Relaxed structures: Fm-3m NaCl(100) on P63/mmc CuAlO2(10-10)

4 cells of NaCl(100) on 2 of CuAlO2(10-10), with [001] along [1-210]; the film is strained by +2.1% and +1.8% in the plane and −0.5% along its normal. The learned potential PET-MAD placed the film on the substrate, for up to three pairs of terminations. DFT then relaxed up to 6 Å on each side of the interface, with the rest of the substrate held and the rest of the film rigid, and the same atoms of each slab alone.

The interface (32 Al, 28 Cl, 32 Cu, 28 Na and 64 O atoms), relaxed in r2SCAN+rVV10:
184
Lattice="5.667 0 0 0 11.297 0 0 0 51.2" pbc="T T F"
O 0 0.961 6.62
O 2.833 0.961 6.62
Cu 0 2.819 6.591
Cu 2.834 2.819 6.591
O 2.831 4.678 6.621
O 5.665 4.678 6.621
Al 1.416 0.203 7.438
Al 4.25 0.203 7.438
Al 1.415 5.437 7.437
Al 4.249 5.437 7.437
O 2.831 6.596 8.147
O 5.665 6.596 8.147
O 2.833 10.343 8.15
O 5.666 10.343 8.15
Cu 2.831 8.469 8.248
Cu 5.665 8.469 8.248
O 1.417 0.965 9.126
O 4.251 0.965 9.126
Cu 1.416 2.822 9.123
Cu 4.249 2.822 9.123
O 1.416 4.679 9.126
O 4.249 4.679 9.126
Al 2.833 5.67 9.884
Al 5.666 5.67 9.884
Al 0 11.273 9.885
Al 2.833 11.273 9.885
O 1.416 6.624 10.697
O 4.25 6.624 10.697
Cu 1.418 8.472 10.689
Cu 4.251 8.472 10.689
O 1.417 10.319 10.698
O 4.251 10.319 10.698
O 0 0.956 11.53
O 2.834 0.956 11.53
Cu 0.001 2.824 11.527
Cu 2.834 2.824 11.527
O 2.833 4.691 11.529
O 5.666 4.691 11.529
Al 1.417 0 12.347
Al 4.25 0 12.347
Al 1.417 5.649 12.347
Al 4.25 5.649 12.347
O 0 6.611 13.165
O 2.834 6.611 13.165
Cu 0 8.473 13.165
Cu 2.834 8.473 13.165
O 0 10.334 13.165
O 2.834 10.334 13.165
O 1.417 0.963 13.982
O 4.25 0.963 13.982
Cu 1.417 2.824 13.982
Cu 4.25 2.824 13.982
O 1.417 4.686 13.982
O 4.25 4.686 13.982
Al 0 0 14.8
Al 2.834 0 14.8
Al 0 5.649 14.8
Al 2.834 5.649 14.8
O 1.417 6.611 15.618
O 4.25 6.611 15.618
Cu 1.417 8.473 15.618
Cu 4.25 8.473 15.618
O 1.417 10.334 15.618
O 4.25 10.334 15.618
O 0 0.963 16.436
O 2.834 0.963 16.436
Cu 0 2.824 16.436
Cu 2.834 2.824 16.436
O 0 4.686 16.436
O 2.834 4.686 16.436
Al 1.417 0 17.254
Al 4.25 0 17.254
Al 1.417 5.649 17.254
Al 4.25 5.649 17.254
O 0 6.611 18.072
O 2.834 6.611 18.072
Cu 0 8.473 18.072
Cu 2.834 8.473 18.072
O 0 10.334 18.072
O 2.834 10.334 18.072
O 1.417 0.963 18.89
O 4.25 0.963 18.89
Cu 1.417 2.824 18.89
Cu 4.25 2.824 18.89
O 1.417 4.686 18.89
O 4.25 4.686 18.89
Al 0 0 19.708
Al 2.834 0 19.708
Al 0 5.649 19.708
Al 2.834 5.649 19.708
O 1.415 6.605 20.527
O 4.252 6.605 20.527
Cu 1.416 8.471 20.526
Cu 4.251 8.471 20.526
O 1.418 10.34 20.526
O 4.249 10.34 20.526
O 0 0.972 21.358
O 2.833 0.976 21.356
Cu 0 2.822 21.361
Cu 2.834 2.826 21.362
O 0.001 4.669 21.353
O 2.833 4.675 21.355
Al 1.419 0.023 22.165
Al 4.249 0.022 22.164
Al 1.415 5.623 22.171
Al 4.253 5.622 22.171
O 0 6.591 22.948
O 2.834 6.626 22.923
Cu 0 8.448 22.931
Cu 2.834 8.482 22.926
O 0 10.313 22.919
O 2.834 10.339 22.938
Cu 1.423 2.822 23.794
Cu 4.245 2.821 23.794
O 1.409 0.952 23.892
O 4.258 0.951 23.892
O 1.435 4.69 23.886
O 4.233 4.689 23.885
Al 0.001 5.745 24.633
Al 2.834 5.875 24.595
Al 0 11.077 24.579
Al 2.834 11.141 24.611
O 1.395 6.617 25.41
O 4.273 6.617 25.409
Cu 1.404 8.476 25.371
Cu 4.264 8.474 25.369
O 1.425 10.341 25.423
O 4.242 10.339 25.423
Cl 0.011 3.979 27.012
Cl 2.848 1.235 27.723
Na 0.015 6.751 27.738
Na 0.016 0.955 27.934
Na 2.85 4.032 27.904
Na 2.849 9.644 27.913
Cl 2.846 6.759 28.207
Cl 0.014 9.5 28.166
Na 2.851 1.106 30.666
Cl 0.017 1.184 30.666
Cl 2.851 3.888 30.675
Na 0.018 3.956 30.782
Cl 0.017 6.677 30.765
Na 2.851 6.797 30.801
Na 0.017 9.512 30.793
Cl 2.85 9.65 30.772
Na 0.018 1.107 33.514
Cl 2.851 1.107 33.514
Cl 0.018 3.931 33.514
Na 2.851 3.931 33.514
Na 0.018 6.755 33.514
Cl 2.851 6.755 33.514
Cl 0.018 9.579 33.514
Na 2.851 9.579 33.514
Cl 0.018 1.107 36.274
Na 2.851 1.107 36.274
Na 0.018 3.931 36.274
Cl 2.851 3.931 36.274
Cl 0.018 6.755 36.274
Na 2.851 6.755 36.274
Na 0.018 9.579 36.274
Cl 2.851 9.579 36.274
Na 0.018 1.107 39.035
Cl 2.851 1.107 39.035
Cl 0.018 3.931 39.035
Na 2.851 3.931 39.035
Na 0.018 6.755 39.035
Cl 2.851 6.755 39.035
Cl 0.018 9.579 39.035
Na 2.851 9.579 39.035
Cl 0.02 1.107 41.784
Na 2.865 1.114 41.815
Na 0.032 3.938 41.815
Cl 2.853 3.931 41.784
Cl 0.02 6.755 41.784
Na 2.865 6.762 41.815
Na 0.032 9.587 41.815
Cl 2.853 9.579 41.784
Na 0.023 1.109 44.505
Na 2.857 3.933 44.505
Na 0.023 6.757 44.505
Na 2.857 9.582 44.505
Cl 2.856 1.107 44.607
Cl 0.022 3.931 44.607
Cl 2.856 6.755 44.607
Cl 0.022 9.579 44.607

The strained slab of Fm-3m NaCl(100) alone (28 Cl and 28 Na atoms), relaxed in r2SCAN+rVV10:
56
Lattice="5.667 0 0 0 11.297 0 0 0 30.24" pbc="T T F"
Cl 2.856 1.089 6.79
Cl 0.022 3.912 6.79
Cl 2.856 6.739 6.799
Cl 0.023 9.562 6.797
Na 0.024 1.09 6.892
Na 2.855 3.913 6.893
Na 0.022 6.74 6.896
Na 2.855 9.571 6.896
Cl 0.02 1.087 9.607
Na 2.855 1.089 9.573
Na 0.019 3.909 9.572
Cl 2.853 3.91 9.606
Cl 0.02 6.733 9.609
Na 2.854 6.738 9.572
Na 0.024 9.558 9.575
Cl 2.854 9.56 9.61
Na 0.018 1.087 12.357
Cl 2.851 1.087 12.357
Cl 0.018 3.912 12.357
Na 2.851 3.912 12.357
Na 0.018 6.736 12.357
Cl 2.851 6.736 12.357
Cl 0.018 9.56 12.357
Na 2.851 9.56 12.357
Cl 0.018 1.087 15.118
Na 2.851 1.087 15.118
Na 0.018 3.912 15.118
Cl 2.851 3.912 15.118
Cl 0.018 6.736 15.118
Na 2.851 6.736 15.118
Na 0.018 9.56 15.118
Cl 2.851 9.56 15.118
Na 0.018 1.087 17.878
Cl 2.851 1.087 17.878
Cl 0.018 3.912 17.878
Na 2.851 3.912 17.878
Na 0.018 6.736 17.878
Cl 2.851 6.736 17.878
Cl 0.018 9.56 17.878
Na 2.851 9.56 17.878
Cl 0.019 1.087 20.628
Cl 2.853 3.911 20.628
Cl 0.019 6.736 20.628
Cl 2.853 9.56 20.628
Na 2.865 1.095 20.658
Na 0.031 3.919 20.658
Na 2.865 6.743 20.658
Na 0.031 9.567 20.658
Na 0.023 1.089 23.349
Na 2.857 3.914 23.349
Na 0.023 6.738 23.349
Na 2.857 9.562 23.349
Cl 2.856 1.087 23.45
Cl 0.022 3.911 23.45
Cl 2.856 6.736 23.45
Cl 0.022 9.56 23.45
